Relaxed surfaces of YZr4N4 (C2/m)

Miller indices refer to the conventional cell with roughly a = 10.9 Å, b = 3.3 Å, c = 8.1 Å, beta = 119.5°. A slab's termination, or an adsorbate's site, needn't be the most stable one. Unless it was free, the lattice is the bulk crystal's, which may come from another functional.

A (31-2) slab with O added as an adsorbate (N16OY4Zr16), relaxed in r2SCAN with the first 18 atoms held:
37
Lattice="7.2937 0 0 -0.0485 7.3854 0 0 0 22.4689" pbc="T T F"
N 2.259 0.774 6.432
N 6.536 2.317 6.448
N 0.698 5.09 6.465
Zr 2.827 6.019 6.537
N 4.957 6.601 6.477
Y -0.047 7.38 6.45
Zr 4.384 1.361 6.64
Zr 1.397 2.96 6.627
Zr 5.874 4.464 6.606
N 5.799 4.467 8.722
Zr 2.159 0.715 8.771
N 4.326 1.446 8.795
N 1.473 2.945 8.773
N 7.231 7.314 8.803
Y 6.556 2.175 8.861
Zr 3.626 3.608 8.913
Zr 0.707 5.175 8.855
Zr 5.083 6.662 8.855
Zr 4.358 1.404 11.097
Zr 1.453 2.978 11.065
Y 5.796 4.43 11.1
Zr 7.229 7.314 11.108
N 3.594 3.662 11.195
N 0.735 5.133 11.176
Zr 2.902 5.911 11.176
N 5.085 6.667 11.176
N 6.561 2.136 11.252
Zr 2.21 0.631 13.329
Zr 6.518 2.156 13.336
Zr 3.646 3.62 13.305
Zr 0.716 5.223 13.299
O 1.415 2.95 13.449
N 4.383 1.521 13.5
N 5.807 4.277 13.513
N 2.804 5.825 13.526
Y 5.051 6.616 13.519
N 0.043 7.372 13.491
